Relaxed structures: amorphous SiO2/HfO2 with an oxide layer of 75% La and 25% Cs

Each slab has the added oxide between SiO2 below and HfO2 above. Learned potentials melted, quenched and relaxed it. DFT then relaxed only its middle, for up to 12 steps.

A slab (Cs2Hf24La6O106Si24), relaxed in r2SCAN:
162
Lattice="10.5 0 0 0 10.5 0 0 0 30" pbc="T T F"
O 10.209 9.089 5.41
O 7.659 10.104 5.401
O 9.969 1.146 5.498
O 5.818 1.536 5.515
O 5.078 9.391 5.475
O 4.571 6.675 5.591
O 2.568 8.235 5.611
O 1.618 2.688 5.761
Si 9.177 10.267 5.931
Si 6.171 0 5.976
O 4.926 4.071 5.962
O 2.42 5.132 6.002
Si 4.148 8.184 6.065
Si 1.2 8.951 6.125
O 1.77 10.483 6.136
O 7.561 3.459 6.15
Si 0.911 1.338 6.267
Si 6.017 2.934 6.355
Si 4.015 5.354 6.38
Si 1.333 4.062 6.596
O 10.188 4.301 6.602
Si 8.727 3.839 7.239
O 0.701 8.116 7.429
O 6.209 0.022 7.606
O 9.097 10.41 7.571
O 4.386 8.223 7.687
O 0.667 1.459 7.866
O 5.759 2.565 7.925
O 4.184 5.686 7.988
O 1.819 3.884 8.117
O 8.077 5.046 8.101
O 8.884 2.545 8.213
Si 9.695 1.157 8.457
Si 5.887 1.155 8.716
Si 4.749 7.035 8.748
O 6.361 6.863 8.958
Si 0.97 7.788 8.963
O 1.262 6.223 9.091
Si 7.093 5.422 9.348
O 2.211 8.788 9.389
Si 1.671 4.695 9.527
O 4.567 0.937 9.625
O 7.138 1.078 9.758
O 5.927 4.487 9.888
O 9.907 0.752 9.98
O 10.368 8.137 10.139
O 4.198 7.386 10.249
O 0.44 4.021 10.407
O 2.944 4.74 10.454
O 8.142 5.529 10.612
Si 3.084 8.476 10.706
Si 4.315 0.75 11.233
Si 7.199 1.412 11.341
O 3.828 9.709 11.409
Si 9.959 0.689 11.57
O 7.405 2.974 11.571
La 4.628 4.132 11.74
Si 0.351 8.295 11.701
O 1.994 7.9 11.791
O 3.392 1.868 11.865
Si 7.88 4.536 11.894
O 5.8 0.873 11.96
Si 0.243 3.665 11.976
O 8.403 0.579 12.051
Cs 6.905 8.145 12.063
O 0.26 9.891 12.081
O 0.18 2.007 12.175
O 9.359 4.303 12.55
O 6.739 5.136 12.812
O 10.211 7.349 12.789
O 1.419 4.115 12.961
O 3.899 5.477 13.693
La 1.555 6.282 13.9
La 2.215 1.886 14.094
O 4.537 2.961 14.531
O 3.298 10.489 14.651
Si 4.153 4.486 14.947
Cs 8.143 6.08 15.248
O 0.402 1.899 15.491
O 2.663 4.35 15.653
O 0.404 5.92 15.829
O 1.459 8.547 15.934
O 5.256 5.017 16.016
O 6.467 10.039 15.99
O 4.557 7.933 16.198
Hf 3.252 9.427 16.25
La 5.759 1.706 16.36
O 8.964 8.893 16.861
Si 7.688 9.893 17.043
O 8.221 0.941 17.057
Hf 9.916 2.024 17.106
O 8.626 3.629 17.058
Hf 1.474 5.052 17.124
O 3.666 0.723 17.291
Hf 5.053 6.475 17.337
Hf 0.391 8.688 17.619
O 3.278 5.783 17.856
O 0.683 3.475 17.999
O 0.356 0.269 18.125
O 2.351 9.109 18.291
O 6.231 2.826 18.415
O 6.715 5.822 18.419
O 1.02 6.621 18.533
O 6.993 9.677 18.532
Hf 7.953 3.898 18.866
Hf 2.519 0.523 18.981
O 2.642 2.592 19.301
O 4.689 7.562 19.311
O 9.363 2.368 19.469
O 9.838 8.374 19.556
Hf 2.928 6.553 19.749
O 9.409 5.079 19.767
O 4.199 0.325 20.036
Hf 0.776 3.088 20.027
La 4.811 2.862 20.185
Hf 5.9 9.79 20.182
La 9.435 0.058 20.3
O 4.304 5.219 20.342
Hf 6.054 6.266 20.306
Hf 10.454 6.627 20.308
O 1.184 1.097 20.666
O 1.549 4.903 20.653
O 6.995 0.822 20.778
O 6.889 4.475 20.754
O 1.755 7.769 20.817
O 6.878 8.078 20.833
O 0.332 2.831 22.412
O 5.583 2.833 22.416
O 0.338 6.334 22.415
O 5.586 6.332 22.415
O 0.335 9.836 22.415
O 5.586 9.835 22.417
O 2.861 2.833 22.614
O 8.111 2.832 22.612
O 2.865 6.331 22.613
O 8.114 6.332 22.61
O 2.864 9.833 22.613
O 8.113 9.833 22.619
Hf 1.75 1.082 22.898
Hf 7 1.082 22.902
Hf 1.75 4.582 22.899
Hf 7 4.582 22.899
Hf 1.752 8.082 22.899
Hf 7.001 8.082 22.901
Hf 4.336 2.832 24.003
Hf 9.587 2.831 24
Hf 4.338 6.331 24.002
Hf 9.587 6.331 24
Hf 4.338 9.832 24.002
Hf 9.59 9.831 24.003
O 0.386 1.083 24.372
O 3.192 1.083 24.425
O 5.634 1.084 24.374
O 8.444 1.084 24.427
O 0.383 4.582 24.37
O 3.191 4.583 24.428
O 5.633 4.581 24.372
O 8.442 4.582 24.423
O 0.385 8.084 24.371
O 3.194 8.083 24.424
O 5.634 8.081 24.373
O 8.443 8.079 24.427

A slab (Cs2Hf24La6O106Si24), relaxed in r2SCAN:
162
Lattice="10.5 0 0 0 10.5 0 0 0 30" pbc="T T F"
O 7.376 3.233 5.117
O 6.539 0.26 5.526
Si 7.037 1.801 5.903
O 9.09 5.178 6.018
O 6.461 5.6 6.072
Si 7.638 4.477 6.158
O 8.537 1.467 6.43
O 4.227 7.091 6.531
O 10.352 9.984 6.487
O 5.668 2.308 6.642
O 6.605 8.215 6.59
O 0.634 2.072 6.711
O 10.481 7.232 6.746
Si 6.073 9.755 6.742
Si 5.798 6.813 6.901
O 4.453 9.65 6.879
Si 9.944 0.983 7.017
O 2.06 8.692 7.012
O 3.15 3.108 7.108
O 0.946 4.693 7.119
Si 10.15 5.696 7.143
Si 3.575 8.362 7.349
Si 0.469 8.68 7.263
Si 1.544 3.213 7.448
O 7.687 3.846 7.656
Si 4.573 2.698 7.768
O 6.627 10.364 8.158
O 5.784 6.479 8.508
O 9.738 0.863 8.617
O 9.519 5.755 8.636
O 4.537 1.378 8.724
O 5.279 3.87 8.683
O 0.088 8.867 8.845
O 3.736 7.984 8.938
O 1.504 2.949 9.036
Si 6.876 3.673 9.041
Si 5.978 0.838 9.29
O 6.966 2.127 9.526
Si 0.007 10.285 9.645
Si 4.833 7.091 9.707
O 1.553 0.386 9.763
O 7.57 4.707 10.11
Si 9.023 5.443 10.111
Si 1.646 1.93 10.254
O 5.865 7.902 10.646
O 5.904 0.045 10.682
O 3.953 6.178 10.754
O 2.995 2.365 10.998
O 10.159 4.627 10.987
O 9.89 9.954 11.066
O 0.337 2.101 11.176
O 9.162 6.729 11.186
Si 6.015 9.215 11.594
O 1.392 6.569 11.725
Si 10.428 5.931 11.943
Si 2.937 6.103 12.039
Si 3.637 3.107 12.292
O 5.173 3.368 12.263
O 2.859 4.574 12.556
O 7.264 9.075 12.559
O 4.724 9.318 12.571
Si 10.294 1.939 12.664
O 8.867 1.301 12.918
Cs 6.519 5.718 12.993
O 3.411 7.156 13.214
La 9.339 9.598 13.186
O 0.032 3.366 13.344
O 0.781 0.9 13.489
O 3.203 2.016 13.484
O 10.081 5.853 13.558
Si 3.824 8.669 13.723
O 2.58 9.731 13.823
Cs 6.279 1.536 13.939
Si 2.281 0.836 14.098
Si 9.898 4.353 14.413
O 8.361 4.178 14.809
O 4.433 8.649 15.216
O 2.375 1.034 15.693
O 0.364 4.434 15.696
O 8.285 9.374 15.748
O 0.4 9.287 15.911
La 10.4 6.995 16.029
O 9.64 1.642 16.59
La 6.249 9.438 16.708
O 5.894 1.15 16.913
La 2.539 9.418 16.852
O 1.855 7.14 17.024
La 1.413 2.695 17.113
La 8.3 3.387 17.101
Hf 9.517 10.213 17.156
O 9.143 5.727 17.362
O 0.817 0.408 18.32
O 1.449 4.572 18.446
O 9.911 8.493 18.403
O 7.769 10.255 18.446
O 3.631 2.531 18.512
O 3.999 7.776 18.534
O 4.124 10.286 18.54
O 7.051 7.796 18.583
Hf 5.314 1.472 18.806
O 3.979 5.242 18.808
O 7.021 5.214 18.779
Hf 2.3 6.428 18.823
O 7.177 2.512 18.936
Hf 8.683 6.546 19.062
O 10.025 2.822 19.225
Hf 5.481 6.574 19.263
O 0.221 6.482 19.653
Hf 0.488 1.216 20.096
O 2.115 8.069 20.116
Hf 3.537 3.746 20.184
Hf 0.385 4.392 20.191
Hf 3.845 9.218 20.212
Hf 7.313 9.303 20.171
Hf 6.987 3.884 20.334
Hf 0.134 8.537 20.344
O 1.748 2.764 20.539
O 5.268 2.787 20.515
O 5.667 0.103 20.599
O 8.882 5.01 20.617
O 5.536 8.081 20.602
O 8.744 7.882 20.703
O 9.378 10.491 20.685
O 2.006 0.008 20.776
O 2.201 5.323 20.801
O 5.551 5.311 20.838
O 0.306 4.067 22.404
O 3.8 4.067 22.403
O 7.303 4.072 22.398
O 0.3 9.318 22.401
O 3.809 9.319 22.399
O 7.299 9.32 22.401
O 0.302 1.343 22.601
O 3.805 1.343 22.594
O 7.303 1.348 22.585
O 0.305 6.593 22.596
O 3.803 6.595 22.592
O 7.302 6.595 22.594
Hf 2.052 0.23 22.884
Hf 5.555 0.228 22.883
Hf 9.05 0.23 22.884
Hf 2.054 5.478 22.888
Hf 5.552 5.479 22.883
Hf 9.053 5.481 22.884
Hf 0.303 2.816 23.988
Hf 3.805 2.812 23.985
Hf 7.303 2.814 23.98
Hf 0.303 8.064 23.984
Hf 3.804 8.064 23.983
Hf 7.302 8.065 23.985
O 2.055 1.665 24.411
O 5.557 1.663 24.408
O 9.048 1.666 24.411
O 2.052 4.106 24.362
O 5.551 4.105 24.354
O 9.051 4.108 24.355
O 2.055 6.916 24.412
O 5.551 6.914 24.411
O 9.053 6.916 24.41
O 2.053 9.357 24.353
O 5.552 9.356 24.359
O 9.048 9.357 24.356

A slab (Cs2Hf24La6O106Si24), relaxed in r2SCAN:
162
Lattice="10.5 0 0 0 10.5 0 0 0 30" pbc="T T F"
O 6.931 1.698 5.33
O 6.355 4.455 5.56
O 7.755 9.486 5.554
O 8.863 3.273 5.679
O 6.727 7.056 5.829
O 9.401 7.14 5.917
Si 7.271 3.165 5.974
Si 6.895 0.259 6.132
O 5.298 10.439 6.134
O 0.881 2.665 6.167
O 4.234 6.1 6.244
Si 8.002 7.991 6.216
Si 5.842 5.8 6.375
O 1.516 6.285 6.383
O 3.029 1.208 6.752
Si 10.006 3.238 6.816
O 3.01 3.944 6.774
Si 10.464 6.344 6.923
Si 2.876 5.554 6.968
Si 2.219 2.569 7.086
Si 4.367 0.51 7.338
O 10.113 4.796 7.262
O 7.133 3.147 7.587
O 7.339 0.576 7.691
O 8.03 8.326 7.801
O 6.109 5.636 7.962
O 9.803 2.257 8.135
O 5.075 1.674 8.24
O 10.271 7.116 8.347
O 4.183 9.731 8.3
Si 6.678 1.872 8.457
O 2.779 5.827 8.568
O 1.797 2.549 8.666
Si 8.895 7.682 9.006
Si 0.466 1.781 9.26
Si 6.227 6.38 9.402
O 5.305 7.729 9.549
O 1.073 0.211 9.631
O 7.823 6.628 9.681
Si 4.768 9.257 9.693
O 7.151 2.122 9.954
Si 2.322 5.337 10.039
O 9.214 8.743 10.194
O 3.369 4.091 10.37
O 0.843 4.962 10.434
O 5.978 10.081 10.384
O 3.506 9.83 10.531
O 5.734 5.386 10.573
O 10.323 2.167 10.712
Si 2.017 10.249 10.94
O 2.903 6.562 10.979
Si 4.65 4.402 11.274
Si 6.96 2.561 11.513
O 5.398 3.05 11.682
Si 9.06 8.987 11.809
O 1.781 1.035 11.929
O 7.978 3.649 12.03
Si 6.28 10.205 11.982
Si 0.164 1.338 12.116
O 2.013 9.066 12.138
O 9.859 10.4 12.155
O 7.473 9.133 12.261
O 6.888 1.15 12.358
La 10.132 4.589 12.427
Si 3.04 6.319 12.579
O 4.131 5.071 12.69
O 9.624 7.764 12.666
O 4.886 9.897 12.797
Si 3.435 9.16 13.13
O 3.86 7.581 13.227
O 10.424 2.313 13.341
O 1.632 6.061 13.268
Cs 6.964 6.208 13.455
Cs 4.078 2.515 14.41
La 0.695 8.044 14.384
O 2.744 9.685 14.455
O 9.57 4.894 14.68
La 10.07 2.285 15.887
O 0.92 6.439 16.006
O 8.757 7.737 16.014
O 1.651 1.701 16.153
O 5.536 10.28 16.193
O 8.843 0.177 16.256
O 7.249 2.769 16.432
Hf 9.426 5.773 16.441
O 7.272 5.472 16.515
O 3.579 7.864 16.677
La 5.917 7.867 16.698
O 0.862 9.08 16.793
La 2.968 10.467 16.778
O 4.962 4.109 16.95
Hf 6.987 0.806 17.101
Si 6.57 4.108 17.141
Hf 9.386 9.081 17.387
O 9.763 4.085 17.509
Hf 1.886 7.305 17.537
O 7.21 9.389 18.093
O 10.148 6.969 18.199
O 5.77 1.628 18.439
O 8.812 1.494 18.591
O 2.441 5.78 18.73
O 6.848 4.168 18.799
O 2.882 1.077 18.898
La 3.788 3.443 18.858
O 6.233 7.109 18.858
O 2.74 8.574 19.224
Hf 9.134 3.444 19.359
O 9.647 9.164 19.4
Hf 6.455 8.921 20.049
O 8.723 5.36 20.071
Hf 6.544 5.75 20.243
Hf 9.759 7.166 20.158
O 0.123 2.554 20.269
O 4.583 5.247 20.258
O 5.021 10.287 20.339
Hf 9.674 0.616 20.373
Hf 6.266 1.489 20.36
Hf 3.096 6.757 20.354
Hf 2.864 10.343 20.361
O 7.684 10.41 20.622
O 0.98 10.408 20.777
O 4.645 2.527 20.852
O 7.956 2.57 20.867
O 1.107 7.306 20.862
O 7.832 7.609 20.859
O 4.749 7.79 20.893
O 2.799 1.168 22.478
O 6.302 1.169 22.477
O 9.798 1.162 22.475
O 2.794 6.417 22.476
O 6.3 6.419 22.473
O 9.803 6.412 22.474
O 2.8 3.693 22.666
O 6.299 3.695 22.664
O 9.799 3.688 22.67
O 2.8 8.943 22.667
O 6.299 8.945 22.665
O 9.801 8.939 22.667
Hf 1.05 2.574 22.959
Hf 4.549 2.578 22.959
Hf 8.048 2.575 22.96
Hf 1.049 7.823 22.96
Hf 4.548 7.829 22.956
Hf 8.049 7.826 22.955
Hf 2.799 5.161 24.058
Hf 6.3 5.162 24.055
Hf 9.8 5.16 24.058
Hf 2.8 10.41 24.059
Hf 6.301 10.411 24.058
Hf 9.8 10.409 24.058
O 1.047 1.2 24.43
O 4.55 1.202 24.43
O 8.05 1.202 24.434
O 1.047 6.45 24.435
O 4.548 6.453 24.426
O 8.049 6.453 24.426
O 1.051 4.009 24.485
O 4.55 4.012 24.484
O 8.046 4.012 24.485
O 1.05 9.259 24.486
O 4.551 9.261 24.486
O 8.048 9.26 24.481

A slab (Cs2Hf24La6O106Si24), relaxed in r2SCAN:
162
Lattice="10.5 0 0 0 10.5 0 0 0 30" pbc="T T F"
O 0.493 5.216 5.283
O 2.573 7.153 5.471
O 10.473 7.84 5.726
O 10.097 2.412 5.886
Si 1.056 6.641 5.908
O 5.292 7.533 5.99
O 3.752 9.564 6.023
O 7.954 8.522 6.136
Si 0.107 3.94 6.275
Si 3.743 7.962 6.323
O 7.368 5.939 6.351
O 5.491 1.182 6.489
Si 6.806 7.455 6.606
O 10.063 10.273 6.613
Si 9.496 8.738 6.678
O 2.925 1.389 6.762
Si 4.159 0.345 6.915
O 8.011 1.134 7.023
Si 9.605 1.288 6.995
O 1.523 3.655 6.979
O 6.892 3.44 7.143
O 9.396 4.462 7.213
Si 6.64 1.864 7.42
Si 7.82 4.749 7.376
O 1.114 6.364 7.5
Si 2.595 2.684 7.652
O 3.295 7.754 7.887
O 3.906 3.559 7.971
O 6.683 7.696 8.218
O 9.544 8.254 8.239
O 5.128 5.672 8.439
O 10.08 1.79 8.489
O 4.412 10.347 8.451
Si 2.109 6.927 8.632
O 7.615 5.301 8.894
O 6.284 1.548 8.986
O 2.072 2.208 9.088
Si 4.027 4.717 9.092
Si 6.416 6.373 9.102
O 2.717 5.624 9.354
Si 5.623 0.159 9.567
Si 0.568 2.313 9.658
O 1.076 7.619 9.724
O 6.851 9.58 9.724
Si 10.057 8.284 9.759
O 0.055 3.753 10.256
O 10.176 9.733 10.439
O 4.444 4.136 10.556
O 6.309 7.015 10.583
O 8.753 7.74 10.603
Si 7.244 8.373 10.772
O 0.746 1.405 10.946
O 5.084 0.25 11.09
Si 0.66 10.422 11.528
O 1.977 9.601 11.718
O 2.109 3.943 11.786
Si 0.522 4.097 11.8
Si 3.622 4.493 11.958
O 3.687 6.056 12.211
O 6.911 9.02 12.22
O 0.09 5.521 12.431
Si 5.678 10.185 12.543
Cs 7.177 3.726 12.727
O 10.318 3.007 12.771
La 2.839 7.967 12.945
O 10.437 0.286 12.993
O 4.181 3.65 13.225
O 6.555 0.784 13.314
O 4.55 9.445 13.388
Si 0.293 1.776 13.718
Si 0.014 6.055 14.013
O 1.846 1.863 14.123
O 0.82 7.434 14.095
O 8.89 6.157 14.292
La 8.259 10.259 14.452
O 9.691 1.759 14.884
Hf 3.32 3.056 14.922
O 0.586 4.942 15.077
O 6.541 5.568 15.414
Si 7.849 6.533 15.485
O 7.606 8.14 15.508
O 5.05 2.696 15.849
O 3.493 4.828 15.903
O 7.35 0.936 16.279
Cs 2.078 9.425 16.298
O 2.046 2.828 16.659
O 9.735 10.09 16.714
Hf 5.303 4.7 16.76
Hf 1.288 4.791 16.961
O 8.549 6.267 16.964
La 9.506 1.837 17.168
Hf 5.977 1.698 17.441
O 1.925 6.528 17.375
O 7.177 3.462 17.713
La 8.42 8.714 17.733
O 4.167 0.858 17.974
O 9.99 4.168 18.116
O 5.951 5.923 18.236
O 4.692 3.441 18.371
Hf 2.77 2.26 18.532
Hf 7.993 5.173 18.56
O 6.682 0.173 18.722
O 1.374 0.784 18.669
O 1.867 4.09 18.973
O 10.358 7.565 18.987
O 4.283 8.264 19.388
La 2.263 7.071 19.52
O 7.704 7.177 19.529
O 9.181 1.38 19.591
Hf 5.683 7.052 20.134
Hf 0.245 3.981 20.211
Hf 0.325 0.275 20.307
O 9.063 5.167 20.287
O 4.062 5.656 20.31
La 4.29 10.394 20.288
Hf 7.624 0.384 20.403
O 3.655 2.25 20.404
Hf 4.926 3.871 20.42
O 9.149 9.411 20.461
Hf 9.459 7.23 20.599
O 6.489 5.247 20.844
O 1.554 9.232 20.844
O 6.484 2.023 20.865
O 0.943 2.143 20.904
O 0.972 5.688 20.934
O 6.388 9.128 20.917
O 5.175 0.327 22.515
O 10.426 0.324 22.511
O 5.176 3.831 22.518
O 10.427 3.826 22.508
O 5.175 7.327 22.518
O 10.424 7.325 22.508
O 2.455 0.324 22.715
O 7.705 0.323 22.702
O 2.457 3.822 22.712
O 7.706 3.824 22.703
O 2.456 7.325 22.713
O 7.702 7.321 22.71
Hf 1.343 2.073 22.997
Hf 6.59 2.073 22.993
Hf 1.343 5.574 22.993
Hf 6.588 5.571 23.001
Hf 1.342 9.073 22.996
Hf 6.59 9.073 22.995
Hf 3.93 0.323 24.103
Hf 9.176 0.321 24.094
Hf 3.928 3.823 24.104
Hf 9.178 3.821 24.093
Hf 3.928 7.324 24.105
Hf 9.179 7.32 24.094
O 2.783 2.074 24.529
O 5.226 2.077 24.47
O 8.032 2.071 24.517
O 10.474 2.076 24.468
O 2.782 5.574 24.524
O 5.225 5.574 24.48
O 8.033 5.569 24.522
O 10.474 5.571 24.465
O 2.784 9.074 24.528
O 5.227 9.076 24.474
O 8.034 9.074 24.517
O 10.475 9.07 24.468

A slab (Cs2Hf24La6O106Si24), relaxed in r2SCAN:
162
Lattice="10.5 0 0 0 10.5 0 0 0 30" pbc="T T F"
O 1.396 0.926 5.361
O 4.021 1.155 5.402
O 2.792 8.955 5.407
O 6.609 2.054 5.556
O 0.823 3.657 5.666
Si 2.76 0.124 5.821
O 9.337 1.757 5.808
O 4.731 3.863 5.931
O 4.261 6.503 5.857
Si 0.438 2.083 6.051
Si 5.057 2.26 6.088
Si 2.963 7.455 6.238
O 1.676 6.366 6.255
O 9.622 5.495 6.467
Si 7.914 2.068 6.561
Si 0.707 5.04 6.604
Si 5.08 5.308 6.656
O 6.716 5.609 6.668
Si 8.201 5.135 7.237
O 8.079 3.522 7.265
O 2.84 0.066 7.44
O 0.707 1.94 7.633
O 5.08 1.998 7.701
O 3.342 8.028 7.715
O 7.493 1.018 7.752
O 5.368 9.921 8.015
O 1.086 4.467 8.117
O 4.499 5.243 8.185
Si 3.788 9.513 8.208
Si 6.01 0.874 8.431
O 8.447 5.785 8.694
Si 0.792 3.009 8.835
O 9.84 2.802 9.525
O 5.995 4.117 9.845
Si 4.72 5.164 9.754
O 3.724 9.318 9.8
O 1.851 2.411 9.891
O 6.009 1.338 9.977
O 8.696 8.109 10.107
Si 8.426 6.469 10.262
O 4.517 6.684 10.355
O 8.993 0.242 10.488
O 3.537 4.383 10.548
Si 9.286 1.831 10.706
Si 6.398 2.776 10.69
Si 4.028 8.154 10.892
O 7.957 2.627 11.115
O 7.158 6.097 11.154
O 9.729 6.114 11.234
Si 9.037 9.255 11.216
Si 1.553 1.749 11.341
O 2.079 0.244 11.401
O 1.073 4.562 11.621
O 2.59 8.119 11.675
O 0.006 1.853 11.812
Si 2.63 4.275 11.85
O 5.248 8.684 11.804
O 0.041 9.096 11.89
O 5.64 2.94 12.065
Si 1.637 9.354 12.237
O 2.519 2.677 12.314
O 7.872 9.184 12.37
Si 10.458 5.402 12.473
O 3.233 5.266 12.992
Si 6.375 8.863 12.996
La 5.968 5.241 13.085
La 4.408 1.413 13.282
O 9.44 4.565 13.413
O 0.884 6.181 13.604
O 2.064 9.708 13.725
O 5.829 10.138 13.833
O 6.311 7.574 13.971
O 4.677 3.44 14.294
Si 2.317 5.721 14.323
O 7.309 5.069 14.819
Si 8.863 4.63 14.98
O 2.853 6.992 15.109
O 2.229 4.464 15.358
La 3.821 9.176 15.432
O 3.712 1.291 15.485
Cs 0.467 1.036 15.56
O 9.093 3.27 15.779
O 9.43 5.844 15.927
Cs 7.043 1.278 16.001
Hf 3.802 3.234 16.02
La 7.299 7.205 16.429
O 5.399 4.048 16.735
La 0.693 7.239 16.665
O 1.992 9.221 16.777
O 9.285 8.547 16.949
O 5.483 8.735 16.937
La 9.139 3.98 18.148
O 3.619 2.858 18.295
O 0.685 2.818 18.436
O 7.16 2.762 18.44
O 7.146 5.527 18.386
O 3.931 0.179 18.543
O 0.602 5.516 18.462
O 0.236 0.169 18.578
O 7.34 8.095 18.627
O 7.36 0.055 18.663
Hf 5.605 4.076 18.703
O 3.81 5.358 18.659
Hf 2.111 9.625 18.722
Hf 5.562 9.284 18.931
Hf 9.089 9.315 18.901
O 0.718 8.132 19.008
Hf 2.129 4.087 19.052
O 3.504 8.218 19.16
Hf 0.313 1.542 20.1
Hf 3.86 1.514 20.102
Hf 7.336 1.524 20.08
O 9.106 2.578 20.121
Hf 7.357 6.674 20.106
Hf 0.19 6.578 20.189
Hf 4 6.613 20.189
O 5.491 2.659 20.257
O 9.087 7.862 20.329
O 5.652 7.839 20.375
O 2.158 2.752 20.524
O 9.086 5.361 20.505
O 5.557 0.13 20.588
O 9.116 0.107 20.61
O 2.096 0.151 20.552
O 5.655 5.329 20.557
O 2.085 5.605 20.61
O 0.346 1.292 22.256
O 3.856 1.292 22.258
O 7.345 1.292 22.259
O 0.35 6.543 22.256
O 3.854 6.541 22.257
O 7.348 6.543 22.257
O 0.35 4.012 22.445
O 3.852 4.011 22.447
O 7.354 4.012 22.449
O 0.346 9.263 22.459
O 3.849 9.262 22.456
O 7.344 9.261 22.458
Hf 2.102 5.126 22.734
Hf 5.602 5.129 22.734
Hf 9.101 5.127 22.735
Hf 2.098 10.374 22.74
Hf 5.598 10.379 22.745
Hf 9.094 10.375 22.742
Hf 0.348 2.539 23.839
Hf 3.85 2.54 23.841
Hf 7.35 2.541 23.843
Hf 0.347 7.786 23.845
Hf 3.848 7.787 23.845
Hf 7.345 7.786 23.846
O 2.098 1.24 24.212
O 5.598 1.244 24.221
O 9.095 1.241 24.215
O 2.098 6.487 24.212
O 5.599 6.489 24.216
O 9.098 6.489 24.214
O 2.099 3.682 24.258
O 5.601 3.686 24.26
O 9.103 3.684 24.265
O 2.098 8.93 24.268
O 5.595 8.933 24.274
O 9.094 8.93 24.27

A slab (Cs2Hf24La6O106Si24), relaxed in r2SCAN:
162
Lattice="10.5 0 0 0 10.5 0 0 0 30" pbc="T T F"
O 1.267 0.123 5.374
O 2.345 2.781 5.546
O 0.49 7.967 5.479
O 6.557 0.323 5.569
O 9.202 10.196 5.615
O 3.813 0.568 5.686
O 9.549 5.747 5.867
Si 0.176 9.542 5.947
Si 2.338 1.19 6.004
O 1.743 5.409 6.032
O 5.148 8.707 5.975
O 7.135 4.186 6.192
Si 5.132 10.328 6.232
O 4.388 4.452 6.26
Si 0.481 6.482 6.265
O 7.004 6.656 6.288
Si 2.765 4.144 6.402
Si 7.849 10.387 6.5
Si 8.097 5.47 6.568
Si 6.256 7.944 6.907
Si 5.749 4.013 7.083
O 7.51 8.94 7.171
O 1.971 1.234 7.588
O 5.652 2.505 7.637
O 0.181 9.492 7.561
O 7.8 0.941 7.761
O 0.517 6.892 7.839
O 5.297 0.058 7.857
O 2.685 3.723 7.972
O 8.501 5.274 8.143
O 5.387 7.601 8.237
Si 6.307 1.23 8.409
O 5.978 4.854 8.473
Si 0.326 8.301 8.629
Si 2.272 2.344 8.717
Si 7.305 5.348 9.33
O 1.828 8.605 9.256
O 3.424 1.681 9.652
O 1.069 2.786 9.699
Si 5.309 7.294 9.806
O 9.726 8.223 9.779
O 6.446 1.343 9.989
O 6.869 6.787 9.982
O 4.436 8.617 10.305
Cs 9.528 0.76 10.376
O 4.449 6.092 10.478
Si 2.798 8.699 10.54
O 7.666 4.445 10.622
O 2.335 4.785 11.003
Si 3.2 1.106 11.161
Si 1.471 3.454 11.151
O 2.497 10.158 11.219
Si 9.429 8.029 11.438
O 2.458 7.455 11.521
O 7.929 8.739 11.546
Si 6.098 1.47 11.586
Si 3.251 6.005 11.589
O 4.606 0.948 11.896
O 2.303 2.244 11.894
O 0.129 3.758 11.922
O 6.081 3.021 12.011
O 9.427 6.527 11.965
Si 7.24 4.17 12.188
O 10.496 8.911 12.254
O 7.131 0.566 12.396
Si 7.296 9.45 12.857
O 8.407 3.406 12.987
O 6.681 5.366 13.13
O 3.612 5.841 13.115
O 10.238 1.431 13.18
Si 9.955 2.98 13.214
O 5.895 8.988 13.482
O 8.4 9.479 14.046
La 10.327 6.146 14.056
Cs 3.923 3.139 14.251
La 0.257 10.002 14.335
O 0.072 3.763 14.479
La 3.97 7.773 14.513
Si 6.722 5.494 14.808
O 1.394 7.747 15.004
O 8.194 6.06 15.218
O 6.497 3.995 15.36
O 5.629 6.495 15.471
La 6.966 10.245 15.782
O 2.165 0.936 15.889
O 9.739 0.564 16.177
O 5.582 1.476 16.297
O 4.968 9.165 16.317
La 0.824 2.699 16.502
O 0.028 5.707 16.479
O 2.74 4.075 16.661
O 3.284 7.211 16.834
O 9.701 8.132 16.828
Hf 1.301 7.232 17.026
Hf 6.401 3.14 17.19
Hf 8.732 6.331 17.293
La 3.743 0.61 17.487
Hf 5.087 7.604 17.692
Hf 9.709 9.938 17.809
O 7.344 4.867 17.886
O 7.725 9.913 17.922
O 7.903 2.206 18.028
O 7.074 7.367 18.115
O 1.249 9.053 18.147
O 4.885 3.077 18.413
O 2.234 2.321 18.468
Hf 3.249 4.289 18.499
O 1.693 5.722 18.527
O 4.841 5.822 18.919
O 5.211 9.049 19.039
O 10.178 1.064 19.147
O 9.451 6.069 19.151
Hf 6.717 5.6 19.728
O 9.441 8.992 19.711
Hf 7.16 9.113 19.722
Hf 8.431 2.2 19.887
O 10.111 3.478 20.041
Hf 1.158 2.102 20.121
Hf 0.545 5.442 20.133
Hf 0.85 9.051 20.182
O 7.549 0.457 20.54
O 7.38 3.847 20.512
O 2.145 3.953 20.487
O 1.939 0.26 20.57
O 1.566 7.285 20.594
O 7.273 7.294 20.627
O 0.783 2.09 22.238
O 6.029 2.096 22.243
O 0.774 5.594 22.242
O 6.026 5.59 22.228
O 0.776 9.085 22.244
O 6.029 9.086 22.237
O 3.307 2.089 22.437
O 8.555 2.093 22.431
O 3.3 5.59 22.43
O 8.553 5.593 22.441
O 3.304 9.088 22.431
O 8.555 9.094 22.444
Hf 2.192 0.339 22.723
Hf 7.442 0.343 22.727
Hf 2.19 3.839 22.721
Hf 7.439 3.843 22.722
Hf 2.186 7.34 22.725
Hf 7.441 7.342 22.722
Hf 4.775 2.09 23.826
Hf 10.026 2.092 23.82
Hf 4.777 5.589 23.813
Hf 10.024 5.591 23.829
Hf 4.775 9.087 23.819
Hf 10.027 9.091 23.831
O 0.82 0.342 24.194
O 3.629 0.338 24.25
O 6.068 0.339 24.195
O 0.819 3.843 24.193
O 3.628 3.841 24.247
O 6.069 3.846 24.194
O 0.818 7.342 24.203
O 3.628 7.339 24.246
O 6.068 7.336 24.189
O 8.88 0.348 24.255
O 8.877 3.84 24.25
O 8.877 7.343 24.256
